Relaxed structures from a DFT study of these cases:
- an O dangling bond (backed by two Hf) with added H near the interface of amorphous HfO2 on monolayer WSe2
- an O dangling bond (backed by two Hf) near the interface of amorphous HfO2 on monolayer WSe2

They can include metastable forms and reference structures, such as a clean host or a free molecule. Learned potentials proposed many of the starting structures, and made any amorphous part.

A periodic cell (H7Hf50O104Se32W16, net moment 1 μB), relaxed in HSE06+D3(BJ):
209
Lattice="13.1978 0 0 0 11.4296 0 0 0 20.1295" pbc="T T T"
Se 8.679 0.66 1.548
Se 6.995 3.513 1.539
Se 8.664 6.401 1.541
Se 2.037 0.65 1.622
Se 5.332 0.684 1.608
Se 11.975 0.657 1.583
Se 0.406 3.512 1.583
Se 3.671 3.492 1.607
Se 10.34 3.51 1.55
Se 2.037 6.387 1.603
Se 5.306 6.379 1.566
Se 11.976 6.373 1.573
Se 0.407 9.238 1.592
Se 10.331 9.245 1.573
Se 3.664 9.278 1.616
Se 7.024 9.264 1.569
W 5.356 2.594 3.236
W 8.67 2.573 3.186
W 11.954 2.563 3.235
W 0.39 5.417 3.24
W 3.677 5.412 3.23
W 7.007 5.43 3.173
W 10.313 5.422 3.194
W 5.346 8.31 3.197
W 8.668 8.298 3.206
W 11.957 8.274 3.234
W 10.314 11.146 3.227
W 7.026 11.165 3.216
W 2.034 2.555 3.263
W 2.048 8.29 3.26
W 0.397 11.13 3.268
W 3.696 11.152 3.278
Se 7.045 3.546 4.833
Se 5.358 6.389 4.81
Se 8.652 6.374 4.827
Se 2.04 0.657 4.931
Se 5.392 0.697 4.899
Se 8.668 0.688 4.867
Se 11.941 0.668 4.902
Se 0.381 3.525 4.903
Se 3.685 3.519 4.89
Se 10.291 3.532 4.86
Se 2.031 6.369 4.883
Se 11.932 6.367 4.887
Se 0.391 9.22 4.914
Se 3.72 9.228 4.905
Se 7.009 9.246 4.853
Se 10.303 9.237 4.881
H 5.832 6.644 7.046
H 2.846 5.734 7.134
O 5.442 3.439 7.266
H 8.485 7.037 7.315
H 0.373 0.352 7.545
O 3.54 6.096 7.694
O 0.141 10.856 7.712
O 0.951 2.091 7.777
O 10.981 2.507 7.825
O 6.141 6.303 7.893
O 8.399 7.72 7.99
Hf 5.958 1.733 8.09
O 2.816 9.396 8.198
O 4.022 0.969 8.281
O 7.963 1.354 8.449
O 13.096 5.042 8.485
Hf 12.691 3.17 8.618
O 1.052 7.669 8.554
Hf 4.991 4.71 8.732
O 11.94 8.625 8.904
O 6.027 11.154 8.937
O 10.68 6.385 9.028
Hf 2.397 1.896 9.091
Hf 3.007 7.53 9.104
Hf 0.659 9.645 9.11
O 3.167 3.809 9.161
Hf 9.913 2.021 9.339
Hf 10.01 8.247 9.305
O 5.016 8.546 9.307
Hf 4.077 10.488 9.286
Hf 6.825 7.481 9.475
O 8.767 3.738 9.609
Hf 12.74 6.69 9.554
O 5.814 2.905 9.699
O 9.858 11.22 9.702
O 8.111 9.193 9.846
O 2.106 11.405 9.824
Hf 7.802 11.225 9.875
O 0.83 2.908 10.237
O 6.496 5.467 10.194
O 4.12 6.1 10.194
O 11.733 1.338 10.276
O 11.298 3.641 10.324
Hf 9.919 5.177 10.589
O 1.658 6.224 10.617
O 2.26 9.038 10.626
O 8.797 7.032 10.716
O 13.04 10.573 10.919
Hf 7.291 3.324 11.03
Hf 2.342 4.334 11.025
O 8.366 1.444 11.086
O 3.18 2.13 11.127
O 13.133 8.014 11.185
O 10.493 8.985 11.208
O 4.311 10.762 11.349
Hf 11.145 11.109 11.323
O 11.563 6.073 11.388
O 6.388 7.847 11.567
O 7.079 10.493 11.692
Hf 12.623 2.623 11.81
Hf 1.667 10.974 11.845
Hf 5.234 6.072 11.896
O 8.833 4.352 12.108
Hf 1.735 7.722 12.127
Hf 8.452 8.741 12.061
O 6.276 1.894 12.294
Hf 4.375 1.269 12.418
O 0.857 4.193 12.395
O 3.756 4.704 12.378
O 6.315 4.43 12.54
O 3.828 7.811 12.473
Hf 11.719 7.639 12.649
Hf 5.288 9.366 12.61
O 0.743 1.223 12.665
O 11.254 1.215 12.749
O 9.374 10.661 12.874
Hf 7.629 0.521 13.128
O 1.352 9.467 13.18
O 2.931 0.16 13.345
O 11.745 3.69 13.327
O 0.447 7.003 13.542
O 9.766 8.065 13.496
O 5.599 11.29 13.626
O 7.155 8.927 13.693
O 11.945 9.495 13.709
O 8.554 2.255 13.788
Hf 7.856 4.241 13.934
O 3.681 2.469 13.977
Hf 13.19 5.014 14.126
O 7.999 6.24 14.089
O 5.254 6.319 14.062
O 11.433 6.196 14.154
Hf 10.522 2.376 14.256
Hf 4.31 4.344 14.414
Hf 1.869 1.533 14.466
O 2.74 5.579 14.618
O 4.821 8.998 14.638
Hf 10.268 10.009 14.735
O 0.655 3.099 14.836
O 6.256 3.897 15.091
O 9.599 4.262 15.143
Hf 6.647 7.542 15.094
Hf 0.354 9.412 15.107
O 7.689 11.372 15.125
Hf 9.752 6.508 15.165
O 10.22 0.615 15.303
Hf 3.527 7.277 15.263
O 1.212 11.244 15.459
Hf 5.632 10.74 15.572
O 2.056 8.553 15.763
O 10.088 8.389 15.938
O 11.486 2.6 16.094
O 13.15 5.17 16.148
O 11.905 10.279 16.098
O 7.946 6.809 16.439
O 5.214 7.102 16.422
O 2.261 2.081 16.478
O 4.227 3.949 16.517
O 6.691 9.361 16.605
O 6.073 1.15 16.651
O 12.894 7.998 16.817
O 4.021 11.095 16.811
O 8.111 2.882 16.875
Hf 0.229 3.213 16.902
Hf 8.276 0.816 16.951
Hf 11.375 0.588 17.147
Hf 6.181 3.408 17.085
O 10.23 5.86 17.085
O 2.985 6.591 17.092
Hf 10.088 3.74 17.256
O 9.588 10.632 17.272
Hf 1.918 0.162 17.438
O 0.056 1.18 17.617
Hf 1.701 7.992 17.836
Hf 10.816 8.896 17.79
Hf 12.384 6.123 17.903
O 9.939 1.73 17.967
Hf 3.206 3.119 18.082
O 6.433 5.143 18.072
O 11.895 4.1 18.159
Hf 4.745 6.489 18.249
Hf 8.152 6.44 18.329
O 1.443 9.925 18.266
Hf 5.077 0.503 18.425
O 1.412 3.764 18.365
O 7.293 0.076 18.55
O 8.875 8.351 18.593
Hf 7.101 9.447 18.561
O 5.215 2.578 18.662
O 3.108 1.137 18.792
O 11.289 10.662 18.755
O 9.007 4.594 18.924
O 0.815 6.603 18.875
O 11.318 7.429 18.944
O 6.469 7.511 18.917
O 3.607 8.081 18.959
O 3.623 4.97 19.138
H 2.706 5.288 19.225
H 4.106 8.914 19.162
O 5.274 10.089 19.158
H 8.5 4.008 19.493

A periodic cell (H7Hf50O104Se32W16, charge +1), relaxed in HSE06+D3(BJ):
209
Lattice="13.1978 0 0 0 11.4296 0 0 0 20.1295" pbc="T T T"
Se 8.672 0.634 1.541
Se 6.988 3.484 1.532
Se 10.341 3.484 1.527
Se 5.328 6.36 1.546
Se 8.662 6.378 1.55
Se 11.959 6.354 1.539
Se 10.325 9.215 1.546
Se 2.04 0.608 1.583
Se 11.957 0.633 1.553
Se 5.35 0.657 1.585
Se 0.41 3.487 1.563
Se 3.673 3.47 1.593
Se 2.044 6.343 1.565
Se 0.406 9.214 1.566
Se 7.016 9.225 1.559
Se 3.669 9.252 1.591
W 2.032 2.489 3.237
W 11.966 2.54 3.218
W 5.343 2.564 3.226
W 8.677 2.565 3.173
W 0.371 5.414 3.208
W 3.704 5.403 3.212
W 6.999 5.39 3.171
W 10.315 5.381 3.182
W 2.044 8.227 3.225
W 11.962 8.248 3.21
W 5.332 8.284 3.186
W 8.675 8.291 3.202
W 0.377 11.124 3.238
W 7.015 11.119 3.208
W 10.314 11.103 3.208
W 3.717 11.139 3.252
Se 8.669 0.662 4.844
Se 7.037 3.51 4.83
Se 8.656 6.349 4.815
Se 5.36 6.363 4.809
Se 2.039 0.616 4.912
Se 11.936 0.642 4.888
Se 5.39 0.666 4.888
Se 0.395 3.505 4.868
Se 3.68 3.497 4.869
Se 10.299 3.501 4.856
Se 2.031 6.334 4.865
Se 11.932 6.344 4.872
Se 0.399 9.199 4.878
Se 3.702 9.203 4.877
Se 7.003 9.212 4.852
Se 10.314 9.211 4.876
H 5.672 6.781 7.101
O 5.437 3.448 7.234
H 2.683 5.602 7.418
H 8.517 6.94 7.394
H 0.356 0.355 7.559
O 3.471 6.093 7.673
O 0.139 10.845 7.662
O 0.925 2.117 7.754
O 10.988 2.503 7.829
O 6.062 6.366 7.873
O 8.408 7.682 7.994
Hf 5.939 1.758 8.125
O 2.829 9.393 8.17
O 3.998 0.987 8.255
O 7.949 1.367 8.425
O 13.099 5.081 8.445
Hf 12.682 3.216 8.63
O 1.032 7.7 8.56
Hf 4.965 4.736 8.716
O 11.926 8.648 8.925
O 6.009 11.168 8.918
O 10.682 6.399 9.03
Hf 2.37 1.906 9.084
O 3.142 3.821 9.121
Hf 2.984 7.551 9.137
Hf 0.627 9.667 9.123
Hf 9.999 8.256 9.338
O 4.994 8.55 9.331
Hf 4.055 10.504 9.27
Hf 9.916 2.034 9.364
Hf 6.818 7.497 9.486
O 8.775 3.76 9.6
Hf 12.734 6.708 9.579
O 5.789 2.945 9.694
O 9.855 11.219 9.727
O 8.104 9.2 9.814
O 2.074 11.41 9.796
Hf 7.803 11.232 9.852
O 6.486 5.49 10.149
O 0.816 2.92 10.229
O 4.082 6.06 10.192
O 11.685 1.353 10.345
O 11.313 3.668 10.308
Hf 9.931 5.197 10.605
O 1.632 6.241 10.61
O 2.236 9.044 10.609
O 8.802 7.049 10.734
O 13.029 10.595 10.933
Hf 7.293 3.361 11.017
Hf 2.344 4.35 11.019
O 8.359 1.469 11.055
O 3.167 2.142 11.098
O 13.111 8.034 11.209
O 10.484 8.988 11.248
O 4.257 10.781 11.326
O 11.562 6.098 11.4
Hf 11.128 11.108 11.389
O 6.384 7.849 11.555
O 7.081 10.507 11.657
Hf 12.623 2.616 11.838
Hf 5.223 6.075 11.891
Hf 1.677 10.985 11.85
O 8.843 4.357 12.102
Hf 1.703 7.741 12.143
Hf 8.457 8.776 12.087
O 6.269 1.938 12.275
Hf 4.364 1.306 12.415
O 0.859 4.208 12.391
O 3.764 4.684 12.374
O 3.811 7.805 12.424
O 6.353 4.475 12.514
Hf 5.261 9.374 12.563
O 0.762 1.243 12.667
Hf 11.696 7.667 12.7
O 11.29 1.188 12.825
O 9.367 10.671 12.909
Hf 7.625 0.544 13.088
O 1.353 9.485 13.181
O 11.75 3.673 13.347
O 2.932 0.181 13.353
O 5.57 11.303 13.543
O 0.436 7.023 13.569
O 9.715 8.089 13.571
O 7.128 8.952 13.664
O 8.596 2.246 13.775
O 11.928 9.482 13.78
Hf 7.886 4.218 13.934
O 3.676 2.484 13.983
O 5.243 6.322 14.032
Hf 13.182 5.019 14.124
O 11.413 6.185 14.142
O 7.993 6.208 14.161
Hf 10.547 2.351 14.327
Hf 4.298 4.366 14.419
Hf 1.864 1.536 14.487
O 2.727 5.603 14.608
O 4.788 9.019 14.569
O 0.664 3.112 14.859
Hf 10.217 9.992 14.887
O 6.256 3.863 15.049
O 7.601 11.421 15.046
Hf 6.648 7.567 15.054
O 9.627 4.246 15.157
Hf 9.759 6.496 15.211
Hf 3.523 7.308 15.24
Hf 0.342 9.405 15.151
O 10.163 0.63 15.432
Hf 5.583 10.785 15.494
O 1.201 11.265 15.501
O 2.14 8.648 15.769
O 10.358 8.274 16.002
O 13.137 5.186 16.144
O 11.899 10.316 16.15
O 11.51 2.619 16.158
O 5.222 7.104 16.371
O 2.294 2.097 16.493
O 4.255 3.988 16.524
O 7.989 7.048 16.452
O 6.587 9.382 16.5
O 6.075 1.177 16.618
O 13.091 7.988 16.78
O 4.026 11.125 16.806
Hf 8.32 0.781 16.86
O 8.149 2.885 16.863
Hf 0.235 3.245 16.924
Hf 6.215 3.377 17.04
O 9.268 10.364 17.009
O 3.006 6.616 17.085
O 10.086 5.811 17.16
Hf 11.464 0.517 17.342
Hf 10.105 3.701 17.308
Hf 1.957 0.174 17.457
O 0.11 1.225 17.7
Hf 1.756 8.033 17.833
Hf 12.441 6.199 17.883
Hf 10.687 8.985 17.93
O 9.935 1.652 18.004
O 6.508 5.146 18
Hf 3.239 3.127 18.072
O 11.919 4.168 18.191
Hf 4.796 6.485 18.194
Hf 8.198 6.414 18.285
Hf 5.13 0.504 18.388
O 1.454 3.795 18.381
Hf 7.166 9.454 18.386
O 1.57 9.95 18.355
O 7.321 0.082 18.499
O 5.263 2.583 18.659
O 3.157 1.155 18.818
O 8.87 8.342 18.782
O 11.379 10.614 18.784
O 0.84 6.653 18.91
O 11.33 7.431 18.932
O 6.49 7.52 18.858
O 8.985 4.543 19.008
O 3.696 8.053 19.003
H 4.221 8.884 19.145
O 3.682 4.98 19.154
H 2.762 5.298 19.187
O 5.368 10.095 19.156
H 8.36 3.948 19.429
